Relaxed structures from a DFT study of an O vacancy near the interface of Al2O3 on GaN(0001)

They can include metastable forms and reference structures, such as a clean host or a free molecule. Learned potentials proposed many of the starting structures, and made any amorphous part.

A periodic cell (Al52Ga75H4N75O78, charge +2), relaxed in r2SCAN:
284
Lattice="11.4785 0 0 -0.4415 11.47 0 -0.3313 -0.3754 23.6772" pbc="T T T"
N 7.851 5.5 0.045
N 0.793 10.092 0.038
N 8.735 2.463 0.127
N 5.614 3.243 0.114
N 2.531 4.022 0.084
N 10.944 4.802 0.135
N 6.954 8.556 0.148
N 6.534 0.175 0.249
N 0.339 1.697 0.199
N 4.734 6.268 0.165
N 3.887 9.366 0.169
N 1.674 7.068 0.256
N 10.035 7.84 0.296
N 9.154 10.897 0.305
Ga 5.154 1.462 0.743
Ga 2.157 2.208 0.721
Ga 10.477 3.016 0.781
Ga 7.394 3.755 0.756
Ga 4.296 4.491 0.807
Ga 1.216 5.251 0.817
Ga 9.566 6.015 0.821
Ga 6.548 6.754 0.784
Ga 3.469 7.58 0.829
Ga 0.334 8.361 0.845
Ga 5.656 9.824 0.827
Ga 2.541 10.636 0.75
Ga 10.968 11.346 0.815
Ga 8.297 0.736 0.875
Ga 8.674 9.088 0.9
N 5.184 1.437 2.703
N 2.115 2.208 2.685
N 10.505 2.975 2.729
N 7.407 3.734 2.724
N 4.305 4.496 2.748
N 6.528 6.784 2.741
N 2.541 10.623 2.711
N 8.289 0.693 2.796
N 1.227 5.265 2.754
N 9.61 6.018 2.767
N 3.436 7.563 2.763
N 0.352 8.33 2.776
N 8.72 9.088 2.818
N 5.645 9.85 2.763
N 10.957 11.377 2.751
Ga 6.511 0.174 3.385
Ga 3.425 0.933 3.364
Ga 0.355 1.701 3.372
Ga 8.739 2.481 3.397
Ga 5.641 3.216 3.36
Ga 2.544 3.98 3.385
Ga 10.942 4.751 3.402
Ga 7.844 5.51 3.393
Ga 4.763 6.28 3.385
Ga 1.672 7.045 3.407
Ga 10.058 7.803 3.407
Ga 6.953 8.566 3.417
Ga 3.867 9.357 3.382
Ga 0.797 10.11 3.411
Ga 9.182 10.88 3.409
N 6.523 0.166 5.329
N 3.422 0.928 5.317
N 0.35 1.69 5.329
N 8.753 2.462 5.346
N 5.644 3.216 5.315
N 2.542 3.981 5.34
N 7.855 5.514 5.343
N 4.763 6.284 5.337
N 3.868 9.347 5.333
N 10.95 4.744 5.355
N 1.668 7.035 5.355
N 10.065 7.798 5.357
N 6.968 8.575 5.36
N 0.788 10.096 5.353
N 9.19 10.867 5.354
Ga 5.189 1.432 5.949
Ga 4.316 4.491 5.947
Ga -0.083 -0.091 5.992
Ga 8.296 0.67 5.962
Ga 2.106 2.197 5.983
Ga 10.519 2.962 5.999
Ga 7.413 3.726 5.957
Ga 1.228 5.257 6.006
Ga 9.623 6.014 5.988
Ga 6.533 6.788 5.976
Ga 3.433 7.56 5.967
Ga 0.348 8.312 5.997
Ga 8.746 9.08 5.985
Ga 5.637 9.854 5.968
Ga 2.546 10.618 5.982
N -0.069 -0.105 7.947
N 8.303 0.654 7.909
N 5.183 1.421 7.894
N 2.103 2.197 7.945
N 7.421 3.716 7.904
N 4.317 4.493 7.899
N 9.628 6 7.947
N 6.546 6.795 7.932
N 3.431 7.559 7.921
N 8.763 9.071 7.943
N 5.638 9.856 7.917
N 2.535 10.612 7.933
N 10.534 2.954 7.969
N 1.229 5.256 7.984
N 0.351 8.297 7.953
Ga 6.528 0.176 8.539
Ga 8.748 2.432 8.533
Ga 5.645 3.201 8.488
Ga 7.86 5.493 8.547
Ga 4.764 6.284 8.502
Ga 6.979 8.604 8.534
Ga 3.868 9.35 8.547
Ga 3.424 0.92 8.566
Ga 0.36 1.655 8.623
Ga 2.567 3.971 8.564
Ga 10.938 4.745 8.626
Ga 1.682 7.049 8.596
Ga 10.072 7.775 8.594
Ga 0.787 10.07 8.607
Ga 9.2 10.868 8.565
N 5.645 3.192 10.419
N 4.779 6.296 10.45
N 6.519 0.205 10.483
N 3.401 0.921 10.521
N 8.754 2.427 10.468
N 2.601 3.971 10.546
N 7.836 5.481 10.513
N 6.982 8.643 10.501
N 3.856 9.364 10.493
N 9.221 10.872 10.508
N 0.362 1.621 10.623
N 10.938 4.747 10.644
N 1.71 7.042 10.59
N 10.072 7.741 10.557
N 0.786 10.009 10.574
Ga 7.398 3.669 11.05
Ga 4.398 4.498 11.018
Ga 6.552 6.831 10.984
Ga 5.173 1.448 11.101
Ga 10.485 2.905 11.11
Ga 1.289 5.254 11.125
Ga 3.491 7.59 11.118
Ga 8.784 9.107 11.078
Ga 5.617 9.918 11.095
Ga 8.296 0.647 11.174
Ga 2.125 2.197 11.204
Ga 2.522 10.606 11.169
Ga 9.542 6.007 11.276
Ga 0.341 8.237 11.259
Ga -0.52 11.27 11.273
H 8.35 0.567 12.708
O 5.017 4.624 12.84
O 7.327 3.216 12.858
O 6.496 7.132 12.867
O 3.918 7.503 12.939
O 8.995 8.973 12.921
O 5.233 10.112 12.904
O 4.891 1.635 12.954
O 10.41 2.961 13.041
O 1.352 5.192 13.015
O 2.478 10.903 13.022
O 1.82 2.518 13.062
O 8.957 6.153 13.108
O -0.324 10.752 13.092
O 0.196 7.9 13.202
Al 5.039 6.227 13.491
Al 8.074 7.673 13.65
Al 5.618 3.117 13.73
Al 0.487 3.674 13.688
Al 4.522 -0.19 13.846
Al 8.761 2.859 13.842
Al 5.051 8.656 13.953
Al 10.515 9.234 14.04
Al 0.685 6.449 14.092
Al 1.106 11.182 14.232
Al 2.728 2.478 14.604
O 11.002 5.113 14.557
O 8.663 1.334 14.77
O 6.905 8.696 14.797
O 4.098 3.556 14.925
Al 9.298 5.729 14.864
O 4.049 9.626 15.021
O 5.588 0.478 15.087
O 3.08 0.781 15.104
O 8.896 4.014 15.131
O 5.09 6.955 15.07
O 9.646 7.632 15.059
O 0.438 0.849 15.177
O 6.607 2.962 15.248
O 0.695 9.721 15.208
O 9.439 10.266 15.23
Al 10.159 0.522 15.354
O 1.212 3.292 15.379
Al 7.055 1.2 15.652
O 7.56 6.004 15.671
O 1.151 6.225 15.893
Al 7.927 9.696 15.913
Al 6.497 7.394 16.137
Al 7.443 4.239 16.234
Al -0.003 4.843 16.292
Al 4.529 0.847 16.496
O 7.263 11.133 16.609
Al 0.571 1.979 16.665
Al 4.354 3.97 16.655
Al 3.987 9.219 16.691
O 10.306 1.447 16.854
O 10.024 5.829 16.855
Al 9.616 7.59 16.949
O 2.478 8.269 16.884
Al 0.965 9.315 16.864
O 7.968 8.299 17.019
O 3.745 2.359 17.136
Al 2.226 6.568 17.218
O 6.135 1.486 17.273
O 5.933 4.583 17.267
O 5.29 8.135 17.338
O 10.82 8.839 17.411
O 0.008 3.574 17.523
O 3.213 5.152 17.476
O 3.93 10.81 17.506
O 8.528 3.879 17.707
Al 9.544 2.49 18.032
Al 7.132 0.401 18.127
O 1.535 1.366 18.069
O 1.52 9.952 18.477
Al 9.084 5.363 18.649
O 8.47 1.253 18.792
Al 3.142 2.263 18.785
O 1.505 6.769 18.925
O 9.616 7.191 18.9
Al 5.936 4.679 19.087
Al 5.07 7.742 19.067
Al 10.254 9.362 19.062
Al 1.506 0.024 19.265
O 4.55 3.535 19.343
O 8.66 10.154 19.312
O 5.885 10.83 19.289
O -0.655 11.065 19.288
Al 0.265 3.526 19.43
O 2.059 3.587 19.375
Al 3.31 4.904 19.394
O 4.736 6.065 19.387
O 3.7 8.839 19.391
Al 4.067 10.696 19.389
O 10.566 2.217 19.497
O 10.672 4.979 19.47
O 3.365 0.668 19.633
Al 1.881 8.505 19.574
Al 9.836 0.538 19.694
O 7.545 5.181 19.683
Al -0.3 6.707 19.758
O 6.5 8.139 19.933
Al 7.107 9.729 19.889
O 0.054 8.513 20.036
O 1.57 -0.259 21.154
O 3.038 5.16 21.231
O 0.526 3.666 21.338
O 3.936 10.622 21.315
O 9.299 0.644 21.419
O 6.699 2.122 21.354
O 1.998 8.614 21.403
O 5.762 4.721 21.55
O 10.771 6.359 21.526
O 3.52 2.357 21.61
O 8.952 3.864 21.588
Al 7.583 5.123 21.647
O 7.248 9.774 21.65
Al 3.18 0.503 21.695
O 8.003 6.918 21.713
O 4.814 7.649 21.72
O 10.017 9.281 21.745
Al 0.454 9.601 21.785
Al 8.329 2.15 21.922
Al 5.283 2.936 21.892
Al 2.239 3.662 21.875
Al 10.591 4.553 21.94
Al 6.622 8.083 21.893
Al 4.465 5.908 21.987
Al 3.622 8.993 21.993
Al 9.607 7.541 22.155
Al 8.763 10.496 22.173
H 6.233 -0.221 22.905
H -0.012 1.301 22.855
H 1.334 6.72 22.913
N 3.096 0.53 23.659

A periodic cell (Al52Ga75H4N75O78, charge +2), relaxed in r2SCAN:
284
Lattice="11.4785 0 0 -0.4415 11.47 0 -0.3313 -0.3754 23.6772" pbc="T T T"
N 7.855 5.505 0.045
N 0.797 10.104 0.036
N 8.741 2.467 0.121
N 5.618 3.244 0.111
N 2.536 4.017 0.112
N 10.951 4.807 0.14
N 4.75 6.273 0.139
N 6.54 0.185 0.248
N 0.346 1.7 0.196
N 6.966 8.566 0.152
N 3.905 9.383 0.18
N 1.688 7.075 0.253
N 10.044 7.846 0.31
N 9.154 10.903 0.314
Ga 5.158 1.465 0.745
Ga 2.164 2.202 0.731
Ga 7.399 3.756 0.748
Ga 10.485 3.019 0.775
Ga 4.309 4.503 0.8
Ga 1.224 5.261 0.818
Ga 9.576 6.021 0.82
Ga 6.553 6.765 0.775
Ga 3.488 7.587 0.813
Ga 0.348 8.37 0.841
Ga 5.671 9.836 0.833
Ga 2.547 10.639 0.754
Ga 10.971 11.351 0.809
Ga 8.301 0.745 0.875
Ga 8.684 9.095 0.907
N 5.197 1.445 2.704
N 2.133 2.212 2.689
N 10.521 2.982 2.723
N 7.418 3.741 2.713
N 4.322 4.507 2.739
N 6.54 6.796 2.731
N 3.455 7.574 2.749
N 2.556 10.633 2.713
N 10.973 11.386 2.745
N 8.298 0.702 2.794
N 1.244 5.276 2.752
N 9.625 6.027 2.762
N 0.372 8.343 2.771
N 8.734 9.099 2.821
N 5.659 9.863 2.765
Ga 6.524 0.184 3.388
Ga 3.441 0.94 3.369
Ga 0.373 1.707 3.364
Ga 8.753 2.49 3.383
Ga 5.653 3.226 3.355
Ga 2.562 3.989 3.376
Ga 10.959 4.76 3.388
Ga 7.856 5.519 3.375
Ga 4.776 6.291 3.375
Ga 1.693 7.057 3.396
Ga 10.078 7.815 3.394
Ga 6.966 8.577 3.409
Ga 3.882 9.365 3.378
Ga 0.814 10.123 3.409
Ga 9.199 10.894 3.399
N 6.538 0.175 5.331
N 3.445 0.939 5.323
N 0.382 1.701 5.319
N 8.77 2.472 5.328
N 5.661 3.227 5.311
N 2.567 3.992 5.328
N 10.974 4.758 5.339
N 7.872 5.527 5.319
N 4.779 6.296 5.324
N 1.694 7.052 5.341
N 10.092 7.817 5.341
N 6.985 8.591 5.348
N 3.887 9.359 5.33
N 9.217 10.887 5.342
N 0.816 10.116 5.352
Ga 8.315 0.679 5.946
Ga 7.434 3.74 5.932
Ga 4.336 4.508 5.942
Ga 6.549 6.802 5.949
Ga -0.057 -0.074 5.986
Ga 5.209 1.444 5.954
Ga 2.134 2.215 5.982
Ga 10.543 2.969 5.962
Ga 1.258 5.273 5.984
Ga 9.642 6.032 5.952
Ga 3.456 7.574 5.966
Ga 0.379 8.331 5.979
Ga 8.767 9.099 5.955
Ga 5.652 9.862 5.97
Ga 2.575 10.631 5.99
N -0.034 -0.079 7.946
N 8.323 0.659 7.892
N 5.207 1.434 7.904
N 2.142 2.226 7.948
N 10.564 2.955 7.917
N 7.452 3.732 7.876
N 4.343 4.515 7.895
N 9.651 6.027 7.904
N 6.566 6.811 7.892
N 3.459 7.572 7.919
N 0.395 8.328 7.933
N 8.788 9.1 7.903
N 5.653 9.855 7.922
N 2.579 10.632 7.947
N 1.265 5.278 7.956
Ga 6.552 0.174 8.528
Ga 8.782 2.441 8.48
Ga 5.674 3.224 8.466
Ga 10.965 4.749 8.535
Ga 7.875 5.523 8.494
Ga 4.8 6.306 8.505
Ga 10.104 7.814 8.527
Ga 7.016 8.603 8.509
Ga 9.23 10.883 8.545
Ga 3.447 0.942 8.59
Ga 0.4 1.69 8.607
Ga 2.596 4.004 8.574
Ga 1.712 7.067 8.589
Ga 3.887 9.346 8.58
Ga 0.829 10.099 8.599
N 8.798 2.423 10.412
N 5.697 3.22 10.393
N 4.83 6.313 10.442
N 6.545 0.179 10.477
N 10.949 4.739 10.502
N 7.859 5.508 10.458
N 10.115 7.793 10.473
N 7.045 8.623 10.454
N 3.871 9.33 10.548
N 9.265 10.891 10.494
N 3.415 0.954 10.563
N 0.416 1.687 10.616
N 2.626 4.035 10.575
N 1.725 7.067 10.583
N 0.841 10.068 10.57
Ga 7.473 3.693 10.942
Ga 4.453 4.529 11.024
Ga 5.68 9.86 11.046
Ga 8.327 0.656 11.13
Ga 5.216 1.459 11.075
Ga 10.51 2.939 11.073
Ga 1.245 5.288 11.1
Ga 9.597 6.024 11.053
Ga 6.58 6.831 11.058
Ga 8.819 9.119 11.065
Ga -0.027 -0.123 11.211
Ga 3.513 7.523 11.194
Ga 0.369 8.301 11.203
Ga 2.575 10.63 11.222
Ga 2.163 2.276 11.257
H 8.394 0.647 12.666
O 7.514 3.337 12.792
O 5.078 1.734 12.871
O 4.997 4.557 12.863
O 0.825 5.349 12.93
O 9.394 6.244 12.94
O 6.718 7.197 12.87
O 9.08 9.058 12.932
O 5.4 9.758 12.871
O 10.417 2.972 13.021
O 3.901 7.158 13.014
O -0.2 10.973 13.049
O 1.846 2.753 13.132
O 0.1 8.113 13.13
O 2.623 10.864 13.129
Al 5.883 3.129 13.474
Al 8.283 7.645 13.631
Al 0.39 3.775 13.746
Al -0.41 6.506 13.691
Al 8.83 2.806 13.828
Al 5.342 8.156 13.84
Al 10.645 9.517 13.907
Al 4.253 10.679 13.872
Al 4.297 5.699 14.003
Al 1.631 -0.077 14.288
O 8.576 1.277 14.738
Al 2.663 2.752 14.736
O 10.844 5.019 14.761
O 7.03 8.512 14.858
O 5.44 0.323 14.998
O 3.697 4.257 15.042
O 4.271 9.244 14.958
O 0.316 0.949 15.137
O 5.18 6.708 15.11
O 9.671 7.335 15.061
O 2.911 1.038 15.19
O 6.357 2.926 15.18
O 8.748 3.824 15.231
O 0.762 9.904 15.225
O 9.478 10.219 15.21
Al 9.182 5.523 15.312
Al 10.078 0.496 15.386
Al 6.925 1.089 15.529
O 1.106 3.381 15.485
O 7.504 5.82 15.859
Al 7.976 9.597 15.927
Al 6.543 7.278 16.194
Al 7.279 4.051 16.345
Al 4.413 0.864 16.396
Al 0.024 4.773 16.421
O 0.854 6.254 16.398
O 7.222 11.046 16.519
Al 0.483 1.935 16.68
Al 4.039 9.112 16.66
Al 4.264 4.16 16.757
Al 1.005 9.327 16.847
O 10.237 1.324 16.917
O 2.487 8.253 16.894
O 9.856 5.709 17.026
Al 9.714 7.523 17.044
O 8.069 8.222 17.048
O 3.74 2.485 17.054
O 6.089 1.414 17.151
O 5.869 4.534 17.396
Al 2.127 6.612 17.408
O 5.326 8.039 17.367
O 10.859 8.843 17.398
O 3.886 10.766 17.378
O -0.171 3.459 17.593
O 3.201 5.269 17.645
O 8.417 3.767 17.802
Al 7.107 0.352 18.034
O 1.527 1.359 18.032
Al 9.519 2.438 18.066
O 1.542 9.953 18.493
Al 3.117 2.291 18.733
Al 9.052 5.293 18.697
O 8.419 1.175 18.78
O 9.706 7.238 18.962
O 1.556 6.786 19.144
Al 5.073 7.715 19.109
Al 10.255 9.316 19.076
Al 5.899 4.655 19.23
O 5.851 10.793 19.203
Al 1.491 0.025 19.252
O 1.999 3.585 19.347
O 8.654 10.12 19.321
Al 4.031 10.692 19.31
O -0.664 11.041 19.281
O 4.481 3.523 19.393
O 3.712 8.838 19.378
Al 0.21 3.471 19.485
Al 3.248 4.917 19.477
O 10.66 4.965 19.541
O 4.722 6.059 19.545
O 3.374 0.685 19.556
O 10.505 2.163 19.564
Al 1.896 8.543 19.641
Al 9.796 0.473 19.691
O 7.536 5.2 19.728
Al -0.255 6.707 19.832
O 6.513 8.135 19.945
Al 7.082 9.741 19.886
O 0.077 8.557 20.098
O 1.575 -0.233 21.14
O 6.696 2.121 21.346
O 3.008 5.132 21.292
O 3.937 10.647 21.28
O 9.271 0.623 21.422
O 0.519 3.622 21.372
O 2.023 8.66 21.449
O 5.766 4.697 21.528
O 3.506 2.339 21.623
O 8.952 3.864 21.601
O 10.792 6.365 21.576
O 7.213 9.799 21.65
Al 3.181 0.503 21.693
Al 7.593 5.128 21.68
O 8.011 6.926 21.731
O 4.821 7.675 21.734
O 9.996 9.286 21.764
Al 0.45 9.619 21.781
Al 8.33 2.142 21.912
Al 5.273 2.915 21.894
Al 2.227 3.631 21.921
Al 10.592 4.551 21.945
Al 4.47 5.919 21.947
Al 6.63 8.094 21.898
Al 3.649 9.032 22.008
Al 9.612 7.55 22.172
Al 8.739 10.491 22.184
H 6.241 -0.212 22.904
H 0.002 1.307 22.852
H 1.343 6.724 22.911
N 3.102 0.528 23.662

A periodic cell (Al52Ga75H4N75O78, charge +2), relaxed in r2SCAN:
284
Lattice="11.4785 0 0 -0.4415 11.47 0 -0.3313 -0.3754 23.6772" pbc="T T T"
N 5.591 3.24 0.001
N 8.733 2.457 0.135
N 2.526 4.017 0.082
N 10.944 4.797 0.104
N 7.846 5.5 0.064
N 0.797 10.096 0.061
N 6.53 0.17 0.247
N 0.332 1.695 0.202
N 4.734 6.278 0.186
N 6.949 8.558 0.153
N 3.888 9.356 0.187
N 1.667 7.069 0.267
N 10.032 7.843 0.317
N 9.151 10.897 0.302
Ga 5.155 1.486 0.699
Ga 2.153 2.207 0.708
Ga 7.346 3.737 0.707
Ga 10.471 3.023 0.773
Ga 4.304 4.473 0.767
Ga 1.21 5.244 0.801
Ga 9.572 6.005 0.812
Ga 6.54 6.756 0.794
Ga 3.459 7.571 0.842
Ga 5.652 9.827 0.835
Ga 2.543 10.63 0.768
Ga 10.963 11.348 0.82
Ga 8.289 0.733 0.873
Ga 0.331 8.362 0.858
Ga 8.668 9.091 0.903
N 5.168 1.441 2.686
N 2.095 2.204 2.68
N 10.482 2.978 2.727
N 7.376 3.734 2.699
N 4.289 4.494 2.729
N 1.203 5.264 2.749
N 2.525 10.62 2.725
N 8.267 0.691 2.799
N 9.588 6.017 2.765
N 6.508 6.791 2.75
N 3.414 7.563 2.776
N 0.329 8.332 2.791
N 8.695 9.091 2.824
N 5.626 9.851 2.773
N 10.936 11.376 2.757
Ga 5.619 3.218 3.347
Ga 6.486 0.178 3.382
Ga 3.41 0.936 3.35
Ga 0.332 1.704 3.361
Ga 8.708 2.488 3.379
Ga 2.527 3.98 3.363
Ga 10.917 4.753 3.394
Ga 7.817 5.505 3.379
Ga 4.741 6.274 3.376
Ga 1.647 7.041 3.405
Ga 10.03 7.803 3.404
Ga 6.931 8.568 3.427
Ga 3.85 9.355 3.39
Ga 0.777 10.114 3.414
Ga 9.159 10.882 3.41
N 6.485 0.164 5.338
N 3.391 0.925 5.312
N 0.312 1.693 5.322
N 8.707 2.47 5.339
N 5.612 3.223 5.312
N 2.509 3.981 5.327
N 7.809 5.52 5.339
N 4.728 6.288 5.336
N 3.838 9.348 5.345
N 10.901 4.749 5.352
N 1.628 7.038 5.359
N 10.017 7.803 5.361
N 6.929 8.578 5.378
N 0.756 10.103 5.359
N 9.153 10.869 5.359
Ga 5.153 1.441 5.94
Ga 4.281 4.498 5.933
Ga 11.358 -0.086 5.986
Ga 8.261 0.676 5.953
Ga 2.071 2.195 5.961
Ga 10.475 2.962 5.981
Ga 7.375 3.738 5.96
Ga 1.185 5.25 5.982
Ga 9.57 6.019 5.984
Ga 6.491 6.791 5.986
Ga 3.397 7.561 5.961
Ga 0.301 8.319 5.982
Ga 8.702 9.087 5.996
Ga 5.599 9.853 5.986
Ga 2.517 10.618 5.983
N 11.361 -0.1 7.944
N 8.26 0.662 7.905
N 5.137 1.439 7.89
N 2.058 2.187 7.923
N 7.373 3.743 7.921
N 4.273 4.511 7.89
N 3.373 7.562 7.921
N 0.282 8.313 7.939
N 2.502 10.606 7.946
N 10.475 2.949 7.95
N 1.163 5.241 7.958
N 9.547 6.013 7.951
N 6.48 6.807 7.959
N 8.699 9.084 7.967
N 5.585 9.849 7.957
Ga 6.484 0.19 8.513
Ga 8.691 2.442 8.53
Ga 5.595 3.223 8.484
Ga 2.524 3.963 8.52
Ga 4.698 6.295 8.524
Ga 1.606 7.045 8.534
Ga 3.382 0.922 8.556
Ga 0.311 1.664 8.604
Ga 10.854 4.742 8.586
Ga 7.785 5.522 8.595
Ga 10.01 7.783 8.59
Ga 6.93 8.597 8.577
Ga 3.811 9.332 8.577
Ga 0.741 10.081 8.595
Ga 9.155 10.881 8.575
N 6.466 0.227 10.449
N 5.59 3.232 10.421
N 3.367 0.917 10.52
N 8.681 2.439 10.467
N 2.554 3.954 10.484
N 4.67 6.32 10.489
N 1.579 7.019 10.492
N 9.181 10.891 10.53
N 0.312 1.636 10.602
N 10.812 4.74 10.59
N 7.719 5.545 10.604
N 9.994 7.753 10.558
N 6.928 8.643 10.59
N 3.793 9.312 10.572
N 0.748 10.029 10.563
Ga 4.321 4.51 11.047
Ga 1.179 5.206 10.978
Ga 5.136 1.485 11.055
Ga 10.417 2.901 11.103
Ga 7.342 3.695 11.066
Ga 6.391 6.873 11.129
Ga 3.309 7.525 11.135
Ga 8.747 9.129 11.109
Ga 5.559 9.951 11.053
Ga 8.237 0.662 11.179
Ga 2.079 2.2 11.174
Ga 0.272 8.254 11.199
Ga 2.48 10.609 11.186
Ga -0.101 -0.174 11.282
Ga 9.471 6.027 11.291
H 8.238 0.562 12.712
O 1.274 5.079 12.814
O 4.911 1.711 12.935
O 7.304 3.262 12.874
O 4.959 4.695 12.853
O 5.337 10.329 12.885
O 1.826 2.458 13.039
O 10.376 2.911 13.022
O 3.085 7.037 13.018
O 5.842 7.393 13.021
O 9.091 9.056 12.95
O 2.57 10.919 13.041
O 0.301 7.955 13.114
O -0.219 10.816 13.107
O 8.91 6.194 13.191
Al 4.568 6.236 13.629
Al 4.581 0.064 13.74
Al 0.485 3.656 13.652
Al 1.403 6.635 13.668
Al 5.632 3.212 13.755
Al 8.744 2.921 13.87
Al 8.429 7.75 13.861
Al 5.573 8.954 13.916
Al 10.717 9.291 14.058
Al 1.207 11.225 14.268
Al 2.762 2.474 14.562
O -0.367 4.914 14.555
O 8.702 1.369 14.77
O 4.146 3.485 14.927
Al 9.588 5.681 14.941
O 7.107 8.644 14.895
O 5.632 0.429 15.101
O 3.179 0.798 15.091
O 8.816 4.108 15.126
O 9.735 7.73 15.094
O 4.367 9.256 15.064
O 0.566 0.889 15.213
O 0.826 9.71 15.209
O 9.606 10.366 15.239
Al 10.273 0.644 15.318
O 6.623 2.982 15.281
O 1.367 3.305 15.361
O 1.573 6.219 15.422
O 4.529 6.284 15.363
Al 7.095 1.213 15.65
O 7.612 6.08 15.948
Al 8.175 9.764 15.996
Al 0.403 4.921 16.167
Al 7.447 4.288 16.317
Al 3.058 6.529 16.293
Al 6.777 7.504 16.439
Al 4.585 0.881 16.538
Al 4.386 4.005 16.641
O 7.335 11.127 16.6
Al 0.701 2.086 16.706
O 10.413 5.91 16.655
Al 4.118 9.191 16.744
O 10.394 1.64 16.772
O 2.63 8.174 16.881
Al 1.102 9.195 16.857
Al 9.773 7.506 17.022
O 8.172 8.416 17.139
O 6.21 1.459 17.27
O 3.858 2.401 17.255
O 5.939 4.493 17.404
O 3.183 5.169 17.424
O 5.387 8.042 17.405
O -0.552 8.804 17.416
O 0.286 3.72 17.523
O 4.006 10.79 17.489
O 8.633 3.965 17.737
Al 9.572 2.518 18.019
Al 7.195 0.376 18.131
O 1.601 1.419 18.11
O 1.584 9.895 18.468
O 8.548 1.237 18.749
O 9.656 7.007 18.85
Al 9.046 5.278 18.899
Al 3.362 2.342 18.965
Al 10.388 9.456 19.018
Al 1.614 0.031 19.221
Al 5.866 4.61 19.226
Al 5.074 7.671 19.166
O -0.572 11.132 19.224
Al 2.901 5.333 19.342
O 1.59 6.635 19.315
O 8.758 10.14 19.324
O 5.96 10.771 19.271
O 10.625 2.245 19.435
Al 0.379 3.515 19.383
O 2.2 3.664 19.426
O 4.631 6 19.4
O 3.741 8.819 19.395
Al 4.131 10.667 19.415
O 3.437 0.622 19.616
O 10.679 4.896 19.604
Al 1.909 8.442 19.613
Al 9.919 0.578 19.695
O 4.842 3.231 19.698
O 7.495 5.146 19.778
Al -0.243 6.653 19.808
O 6.557 8.084 19.926
Al 7.197 9.671 19.867
O 0.051 8.491 20.001
O 1.591 -0.277 21.134
O 0.552 3.602 21.328
O 3.002 5.202 21.296
O 3.972 10.607 21.335
O 9.359 0.652 21.41
O 6.732 2.058 21.369
O 2.007 8.636 21.429
O 3.424 2.291 21.592
Al 5.244 2.923 21.599
O 8.946 3.852 21.6
O 5.767 4.768 21.571
O 10.786 6.363 21.56
O 7.3 9.748 21.628
Al 3.173 0.47 21.716
Al 7.571 5.118 21.727
O 8.033 6.914 21.736
O 4.829 7.648 21.692
O 10.065 9.287 21.769
Al 0.478 9.613 21.811
Al 8.341 2.137 21.936
Al 2.247 3.659 21.86
Al 10.612 4.526 21.874
Al 6.648 8.072 21.907
Al 4.45 5.902 22.009
Al 3.635 8.988 22.017
Al 9.633 7.548 22.177
Al 8.797 10.499 22.166
H 6.236 -0.223 22.903
H -0.02 1.305 22.858
H 1.332 6.72 22.924
N 3.089 0.51 23.671
